Relaxed structures: TiCo6P4

In TiCo6P4, one P atom in 12 (6-fold site) was replaced by C, S or Cl. All runs used one cell of 33 atoms, in which the atoms and the lattice relaxed.

TiCo6P4 (P-6m2), relaxed in r2SCAN:
{"group": "P-6m2", "cell": {"a": 6.429, "c": 3.37}, "sites": [["Co", "3j", 0.5336, 0.0671, 0], ["Co", "3k", 0.1956, 0.3913, 0.5], ["P", "1c", "1/3", "2/3", 0], ["P", "3k", 0.3731, 0.1866, 0.5], ["Ti", "1a", 0, 0, 0]]}

TiCo6P4 (P-6m2), relaxed in PBEsol:
{"group": "P-6m2", "cell": {"a": 6.397, "c": 3.368}, "sites": [["Co", "3j", 0.5337, 0.0673, 0], ["Co", "3k", 0.1965, 0.393, 0.5], ["P", "1c", "1/3", "2/3", 0], ["P", "3k", 0.3746, 0.1873, 0.5], ["Ti", "1a", 0, 0, 0]]}

TiCo6P4 (P-6m2), relaxed in r2SCAN+rVV10:
{"group": "P-6m2", "cell": {"a": 6.413, "c": 3.362}, "sites": [["Co", "3j", 0.5335, 0.067, 0], ["Co", "3k", 0.1958, 0.3915, 0.5], ["P", "1c", "1/3", "2/3", 0], ["P", "3k", 0.3735, 0.1867, 0.5], ["Ti", "1a", 0, 0, 0]]}

TiCo6P4 (P-6m2), relaxed in HSE06:
{"group": "P-6m2", "cell": {"a": 6.401, "c": 3.327}, "sites": [["Co", "3j", 0.5337, 0.0674, 0], ["Co", "3k", 0.1937, 0.3873, 0.5], ["P", "1c", "1/3", "2/3", 0], ["P", "3k", 0.3743, 0.1871, 0.5], ["Ti", "1a", 0, 0, 0]]}

C substituting for P (6-fold site) in TiCo6P4 (P-6m2), 1 in 12, relaxed in r2SCAN:
33
Lattice="6.3658 -0.0358 3.3263 -3.214 5.495 3.3263 -3.2177 -5.5732 3.4514" pbc="T T T"
Co 1.186 -2.859 3.282
Co -1.939 2.548 3.29
Co -1.342 -3.073 3.4
P 3.141 -1.864 3.368
Ti 0.038 -0.072 3.368
Co -3.22 0.329 3.446
Co 3.025 0.326 3.454
Co -1.315 4.428 4.949
Co 3.075 -3.509 4.977
P 4.556 0.968 5.007
Co -0.033 2.139 5.003
P 3.165 3.42 4.992
P -3.224 3.452 4.978
P -1.389 -4.534 5.128
Co -3.214 -3.414 5.126
P -0.03 -2.179 5.06
Co -1.912 -1.159 5.062
Co 1.83 -1.187 5.113
Co 4.453 -1.152 5.059
Co -4.536 -1.147 5.094
P -4.637 0.968 5.07
P -1.818 0.989 5.055
P 1.72 0.954 5.084
Co 1.319 4.51 5.085
Co 1.294 -3.258 6.601
Ti 3.05 -5.467 6.717
P 3.126 -1.967 6.731
Co 1.854 2.518 6.694
Co -1.271 -2.951 6.787
P -3.209 -1.877 6.783
Ti -0.216 -0.062 6.797
Co -3.007 0.355 6.913
C -1.644 0.822 8.42

C substituting for P (6-fold site) in TiCo6P4 (P-6m2), 1 in 12, relaxed in PBEsol:
33
Lattice="6.3408 -0.028 3.3258 -3.1947 5.4773 3.3258 -3.1996 -5.5419 3.4277" pbc="T T T"
Co 1.195 -2.853 3.296
Co -1.927 2.54 3.302
Co -1.327 -3.045 3.378
P 3.131 -1.849 3.36
Ti 0.036 -0.062 3.36
Co -3.199 0.336 3.418
Co 3.033 0.33 3.423
Co -1.305 4.412 4.947
Co 3.063 -3.477 4.97
Co -1.901 -1.143 5.044
Co 4.43 -1.143 5.048
P -1.809 1 5.04
P 4.534 0.977 5.006
Co -0.025 2.151 4.997
P -3.205 3.432 4.98
P 3.158 3.404 4.99
C 1.552 -4.632 5.074
P -1.373 -4.501 5.097
Co -3.196 -3.386 5.103
P -0.023 -2.164 5.05
Co 1.832 -1.165 5.098
Co -4.503 -1.136 5.074
P -4.599 0.978 5.055
P 1.731 0.97 5.065
Co 1.312 4.501 5.075
Co 1.291 -3.22 6.599
Ti 3.041 -5.445 6.694
P 3.119 -1.943 6.716
Co 1.856 2.52 6.685
Co -1.262 -2.932 6.769
P -3.188 -1.856 6.757
Ti -0.194 -0.037 6.778
Co -2.996 0.366 6.874

C substituting for P (6-fold site) in TiCo6P4 (P-6m2), 1 in 12, relaxed in r2SCAN+rVV10:
33
Lattice="6.3516 -0.034 3.3202 -3.2053 5.4836 3.3202 -3.209 -5.5582 3.4394" pbc="T T T"
Co 1.191 -2.858 3.279
Co -1.933 2.544 3.284
Co -1.334 -3.06 3.391
P 3.136 -1.859 3.36
Ti 0.036 -0.069 3.36
Co -3.211 0.33 3.436
Co 3.028 0.325 3.441
Co -1.311 4.419 4.942
Co 3.071 -3.496 4.969
P -0.028 -2.172 5.047
Co -1.907 -1.152 5.049
Co 4.441 -1.148 5.048
P -1.814 0.992 5.043
P 4.544 0.969 4.997
Co -0.032 2.139 4.992
P -3.215 3.445 4.969
P 3.16 3.411 4.979
C 1.56 -4.655 5.08
P -1.384 -4.521 5.112
Co -3.206 -3.403 5.11
Co 1.828 -1.18 5.098
Co -4.523 -1.143 5.08
P -4.621 0.969 5.061
P 1.718 0.955 5.071
Co 1.316 4.5 5.071
Co 1.291 -3.244 6.584
Ti 3.042 -5.455 6.699
P 3.12 -1.958 6.715
Co 1.852 2.516 6.68
Co -1.268 -2.945 6.768
P -3.2 -1.87 6.764
Ti -0.211 -0.053 6.78
Co -3.001 0.357 6.895

C substituting for P (6-fold site) in TiCo6P4 (P-6m2), 1 in 12, relaxed in HSE06:
33
Lattice="6.3404 -0.013 3.3137 -3.1814 5.4845 3.3137 -3.1926 -5.5297 3.3771" pbc="T T T"
Co -1.931 2.537 3.218
P 3.132 -1.834 3.335
Ti 0.039 -0.048 3.335
Co -1.318 -3.017 3.354
Co -3.185 0.365 3.451
Co 3.049 0.353 3.457
Co 3.072 -3.483 4.924
P 3.165 3.423 4.943
P -3.191 3.464 4.942
Co -1.302 4.437 4.922
C 1.561 -4.614 5.023
P -0.013 -2.148 4.984
Co -4.499 -1.115 5.023
Co -1.877 -1.117 4.985
Co 4.451 -1.108 4.99
P -4.586 0.994 5.04
P -1.789 1.013 5.019
P 1.723 0.979 5.041
P 4.546 0.991 4.964
Co -0.019 2.144 4.994
P -1.361 -4.483 5.063
Co -3.186 -3.385 5.061
Co 1.824 -1.143 5.061
Co 1.348 4.527 5.06
Co 1.287 -3.174 6.484
Co -1.986 2.629 6.526
Ti 3.061 -5.416 6.635
Co 1.884 2.534 6.649
Co -1.261 -2.919 6.693
P 3.132 -1.917 6.658
P -3.17 -1.837 6.703
Ti -0.176 -0.027 6.725
Co -3.004 0.388 6.877

S substituting for P (6-fold site) in TiCo6P4 (P-6m2), 1 in 12, relaxed in r2SCAN:
33
Lattice="6.454 -0.01 3.375 -3.2356 5.5843 3.375 -3.205 -5.5512 3.3497" pbc="T T T"
Co -1.267 -2.92 3.364
Ti -0.049 0.038 3.367
Co 3.25 0.385 3.352
Co -1.943 2.615 3.385
Co 1.905 2.572 3.37
P -0.016 3.713 3.383
Ti -3.159 5.507 3.402
S 1.52 -4.568 5.041
P -1.424 -4.512 5.043
Co -3.224 -3.366 5.015
P -0.001 -2.047 5.04
Co -4.546 -1.066 5.041
Co 1.905 -1.069 5.012
Co 4.565 -1.087 5.037
P 4.644 1.043 5.043
P -4.638 1.068 5.046
P 1.813 1.056 5.037
Co 1.338 4.491 5.043
Co 3.243 -3.398 5.065
Co -1.893 -1.061 5.068
P -1.808 1.057 5.065
Co -0.003 2.19 5.071
P -3.235 3.501 5.071
P 3.219 3.488 5.062
Co -1.349 4.485 5.096
Co 1.266 -2.877 6.742
P 3.239 -1.837 6.725
Ti 0.114 -0.012 6.707
Co -3.307 0.391 6.716
Co 3.227 0.38 6.723
Co 1.942 2.605 6.742
P 0.01 3.721 6.742
Co -1.935 2.593 6.756

S substituting for P (6-fold site) in TiCo6P4 (P-6m2), 1 in 12, relaxed in PBEsol:
33
Lattice="6.4178 -0.0131 3.3673 -3.2202 5.5514 3.3673 -3.1915 -5.5279 3.3559" pbc="T T T"
Co 1.286 -2.971 3.375
Co -1.269 -2.928 3.362
Ti -0.031 0.022 3.363
Co 3.22 0.379 3.352
Co -1.936 2.597 3.373
Co 1.905 2.571 3.365
P -0.015 3.692 3.374
Ti -3.159 5.497 3.386
P -1.413 -4.491 5.046
S 1.481 -4.535 5.041
Co -3.208 -3.346 5.026
P -0.004 -2.052 5.037
Co -4.519 -1.071 5.041
Co 1.899 -1.079 5.018
Co 4.529 -1.093 5.036
P 1.805 1.046 5.035
P 4.611 1.034 5.039
P -4.609 1.058 5.045
P 3.201 3.457 5.049
Co 1.321 4.467 5.04
Co 3.214 -3.384 5.054
Co -1.894 -1.07 5.057
P -1.807 1.048 5.056
Co -0.006 2.183 5.058
P -3.22 3.472 5.059
Co -1.333 4.453 5.076
Co 1.266 -2.901 6.724
P 3.216 -1.839 6.72
Ti 0.082 -0.019 6.708
Co -3.262 0.385 6.726
Co 3.205 0.373 6.721
Co 1.927 2.585 6.731
P 0.003 3.695 6.731

S substituting for P (6-fold site) in TiCo6P4 (P-6m2), 1 in 12, relaxed in r2SCAN+rVV10:
33
Lattice="6.439 -0.0115 3.3641 -3.2294 5.5706 3.3641 -3.1986 -5.5402 3.3434" pbc="T T T"
Co 3.234 0.381 3.345
Co 1.294 -2.979 3.37
Co -1.269 -2.922 3.354
Ti -0.039 0.031 3.357
Co -1.939 2.608 3.373
Co 1.904 2.573 3.361
P -0.016 3.704 3.372
Ti -3.156 5.503 3.388
S 1.508 -4.556 5.029
P -1.42 -4.502 5.032
Co -3.217 -3.36 5.007
Co 3.232 -3.395 5.047
P -0.002 -2.047 5.026
Co -4.536 -1.066 5.029
Co 1.899 -1.07 5.002
Co 4.553 -1.087 5.024
P 4.631 1.039 5.029
P -4.627 1.064 5.032
P -1.806 1.053 5.049
P 1.809 1.052 5.024
P 3.211 3.477 5.047
Co 1.334 4.481 5.031
Co -1.89 -1.062 5.051
Co -0.005 2.184 5.055
P -3.229 3.491 5.054
Co -1.346 4.473 5.076
Co 1.267 -2.883 6.72
P 3.23 -1.837 6.706
Ti 0.102 -0.018 6.69
Co -3.29 0.387 6.701
Co 3.218 0.376 6.706
Co 1.935 2.597 6.721
P 0.007 3.71 6.721

S substituting for P (6-fold site) in TiCo6P4 (P-6m2), 1 in 12, relaxed in HSE06:
33
Lattice="6.4423 0.011 3.3576 -3.2116 5.5847 3.3576 -3.177 -5.5028 3.2556" pbc="T T T"
Co 1.318 -2.966 3.347
Co -1.249 -2.882 3.287
Ti -0.026 0.056 3.324
Co 3.263 0.404 3.3
Co -1.924 2.628 3.355
Co 1.907 2.584 3.36
P -0.004 3.723 3.362
Ti -3.151 5.52 3.381
P -1.39 -4.458 4.936
Co -3.19 -3.344 4.928
Co 1.906 -1.011 4.938
S 1.529 -4.51 4.951
Co 3.252 -3.379 5.009
P 0.025 -2.008 4.967
Co -4.529 -1.013 4.951
Co -1.84 -1.006 4.975
Co 4.585 -1.035 4.967
P -4.596 1.104 4.971
P -1.794 1.092 4.998
P 1.833 1.092 4.988
P 4.636 1.081 5.006
Co 0.013 2.194 5.038
P -3.205 3.513 5.017
P 3.224 3.502 5.034
Co 1.376 4.52 4.995
Co -1.347 4.502 5.067
P 3.252 -1.786 6.642
Ti 0.122 0.042 6.623
Co -3.264 0.428 6.598
Co 3.24 0.425 6.649
Co 1.298 -2.818 6.662
Co 1.958 2.641 6.681
P 0.038 3.75 6.681

Cl substituting for P (6-fold site) in TiCo6P4 (P-6m2), 1 in 12, relaxed in r2SCAN:
33
Lattice="6.455 0.0035 3.3824 -3.2245 5.592 3.3824 -3.2378 -5.608 3.3962" pbc="T T T"
Co 1.212 -2.854 3.28
Co -1.308 -2.951 3.409
P 3.204 -1.855 3.387
Ti 0.011 -0.012 3.387
Co -3.23 0.357 3.392
Co -1.929 2.61 3.382
Co 1.897 2.6 3.365
P -0.009 3.727 3.381
Co 3.073 0.369 3.494
Co 4.556 -1.075 5.048
P 4.645 1.05 5.036
Co -1.317 4.534 5.044
P -1.399 -4.527 5.095
Co -3.249 -3.413 5.054
Co 3.268 -3.319 5.07
P -0.022 -2.141 5.075
Co -4.594 -1.092 5.085
Co -1.912 -1.096 5.116
Co 1.865 -1.131 5.113
P -1.816 1.036 5.12
P 1.779 1.031 5.101
P -4.64 1.065 5.058
Co -0.02 2.175 5.109
P -3.233 3.527 5.055
P 3.208 3.481 5.099
Co 1.279 4.413 5.086
Ti 0.12 -0.137 6.727
Co -3.367 0.376 6.683
P 3.217 -1.86 6.776
Ti -6.289 -0.06 6.826
Co 1.953 2.597 6.769
Co 1.204 -2.885 6.87
Cl -1.498 0.851 8.468

Cl substituting for P (6-fold site) in TiCo6P4 (P-6m2), 1 in 12, relaxed in PBEsol:
33
Lattice="6.4218 -0.0005 3.378 -3.2113 5.5612 3.378 -3.2152 -5.5689 3.387" pbc="T T T"
Co 1.216 -2.857 3.295
Co -1.298 -2.935 3.386
P 3.193 -1.847 3.381
Ti 0.009 -0.009 3.381
Co -3.213 0.364 3.383
Co -1.925 2.595 3.379
Co 1.89 2.586 3.376
P -0.011 3.705 3.379
Co 3.079 0.37 3.467
Co -3.225 -3.379 5.048
Co 4.521 -1.077 5.043
P 4.615 1.045 5.032
Co -1.309 4.495 5.048
P -1.388 -4.498 5.082
Co 3.239 -3.327 5.062
P -0.017 -2.124 5.067
Co -4.549 -1.09 5.075
Co -1.905 -1.092 5.101
Co 1.871 -1.12 5.092
P -1.812 1.036 5.108
P 1.78 1.034 5.088
P -4.607 1.063 5.051
Co -0.021 2.179 5.097
P -3.22 3.498 5.052
P 3.195 3.452 5.088
Co 1.286 4.414 5.078
Ti 0.12 -0.119 6.726
Co -3.336 0.374 6.689
Co 1.211 -2.873 6.838
P 3.205 -1.848 6.761
Ti -6.267 -0.057 6.801
Co 1.936 2.586 6.759
Cl -1.549 0.885 8.452

Cl substituting for P (6-fold site) in TiCo6P4 (P-6m2), 1 in 12, relaxed in r2SCAN+rVV10:
33
Lattice="6.4395 0.0032 3.374 -3.217 5.5783 3.374 -3.2279 -5.5909 3.3842" pbc="T T T"
Co 1.215 -2.854 3.275
Co -1.303 -2.944 3.396
P 3.199 -1.851 3.377
Ti 0.01 -0.01 3.377
Co -3.221 0.358 3.38
Co -1.924 2.604 3.375
Co 1.894 2.594 3.359
P -0.01 3.719 3.373
Co 3.076 0.369 3.48
Co -3.239 -3.4 5.041
Co 4.544 -1.075 5.036
P 4.632 1.047 5.025
P -4.627 1.063 5.044
P -3.225 3.516 5.043
Co -1.314 4.522 5.034
P -1.394 -4.513 5.08
Co 3.256 -3.317 5.057
P -0.02 -2.133 5.059
Co -4.576 -1.09 5.07
Co -1.906 -1.092 5.098
Co 1.863 -1.126 5.095
P -1.811 1.037 5.104
P 1.779 1.032 5.085
Co -0.017 2.175 5.093
P 3.201 3.473 5.085
Co 1.28 4.411 5.072
Ti 0.116 -0.13 6.709
Co -3.351 0.375 6.666
Co 1.207 -2.879 6.847
P 3.211 -1.854 6.756
Ti -6.278 -0.054 6.804
Co 1.946 2.593 6.751
Cl -1.514 0.863 8.444

Cl substituting for P (6-fold site) in TiCo6P4 (P-6m2), 1 in 12, relaxed in HSE06:
33
Lattice="6.4134 -0.0095 3.3301 -3.2149 5.5494 3.3301 -3.2302 -5.5949 3.3906" pbc="T T T"
Co 1.199 -2.869 3.263
Co -1.918 2.582 3.34
Co -1.312 -2.973 3.419
P -3.233 -1.877 3.386
P 3.17 -1.855 3.35
Ti 0.002 -0.025 3.35
Co -3.216 0.334 3.361
Co 3.063 0.359 3.437
Ti -3.094 5.527 3.39
Co -3.248 -3.458 5.016
Co 3.221 -3.331 5.001
P -0.029 -2.16 5.035
Co -4.62 -1.087 5.046
Co 4.535 -1.102 4.998
P -4.636 1.042 5.006
P -1.82 1.031 5.036
P 1.775 1.003 5.035
P 4.59 1.015 4.994
Co -0.014 2.136 5.033
P 3.172 3.448 5.024
P -3.217 3.474 4.995
Co 1.26 4.389 5.03
Co -1.329 4.505 4.956
P -1.396 -4.527 5.056
Co -1.881 -1.09 5.075
Co 1.826 -1.147 5.075
Ti 0.059 -0.13 6.64
Co -3.316 0.368 6.574
Co -1.332 -3.009 6.672
P -3.242 -1.894 6.705
Co 1.936 2.551 6.68
Co 1.185 -2.953 6.848
Cl -1.504 0.808 8.376
